Computed properties of WCo7Rh (Imm2)

WCo7Rh was built from WRh8 (I4/mmm; itself a constructed crystal) by replacing 87.5% of the Rh by Co in an ordered pattern.

Method
The geometry is from r2SCAN (500 eV cutoff) under symmetry constraints. Values from PBEsol and the machine-learned potential MACE-MPA-0 follow a separate relaxation.

Computing times, on virtual CPUs of a shared AMD EPYC server
Method | k-points | One run
r2SCAN | 9×9×9 | 2.4 min on 4 CPUs
PBEsol | 9×9×9 | 1.9 min on 2 CPUs
r2SCAN+rVV10 | 9×9×9 | 2.2 min on 2 CPUs
MACE-MPA-0 | n/a | under 1 s on 1 CPU
PBEsol+DMFT (w2dynamics) | 10×10×10 | not given
One run is the wall time to compute the 9-atom cell from scratch, at fixed geometry with those k-points, plus any analysis of its bands, orbitals and charges, which differs between methods. DMFT's k-points and times are for primitive cells, which can have fewer atoms, and one run covers its bands and all the iterations of its loop.

r2SCAN tends to overstate a metal's moments. The density of states is a broadened average over interpolated bands, and can be 20% or more from the value at the Fermi level itself. Bulk WCo7Rh was computed with parallel spins. At its relaxed geometry under PBEsol, the lower of two antiparallel starts ends about 20 meV per magnetic atom higher, and no other order was tried. That test may not hold for r2SCAN, which finds much larger moments.

Structure
data_WCo7Rh
_symmetry_space_group_name_H-M 'Imm2'
_symmetry_Int_Tables_number 44
_cell_length_a 3.592
_cell_length_b 7.662
_cell_length_c 7.632
_cell_angle_alpha 90
_cell_angle_beta 90
_cell_angle_gamma 90
loop_
_atom_site_label
_atom_site_fract_x
_atom_site_fract_y
_atom_site_fract_z
Co1 0 0.3203 0.3342
Co2 0 0.3344 0.669
Co3 0 0.3351 0.9966
Co4 0 0 0.3327
Rh1 0 0 0.6681
W1 0 0 0.9996

Properties
Spin moment per atom (μB): r2SCAN gives 1.24, PBEsol gives 0.86
Volume per atom (Å³): r2SCAN gives 11.67, PBEsol gives 11.17, MACE-MPA-0 gives 11.71
Bulk modulus (GPa): MACE-MPA-0 gives 220
Density of states within 0.4 eV of E_F (states/eV per atom): r2SCAN gives 0.98, PBEsol gives 1.32

It has no band gap in r2SCAN, and the states at the Fermi level are mainly Co d. The hybrid HSE06 in a DFT program has no result, as its relaxation didn't settle in 14 steps. Dynamical mean-field theory (PBEsol+DMFT in w2dynamics; U = 7.3 eV and J = 0.88 eV on Co d; U = 4.5 eV and J = 0.67 eV on Rh d) describes the paramagnet at 600 K. Such results depend on U and J. The paramagnet is a Fermi liquid. It has a mass enhancement of 1.9 and no large unscreened d moment.

Stability
At 0 K, MACE-MPA-0 finds no imaginary vibration in a supercell of 72 atoms.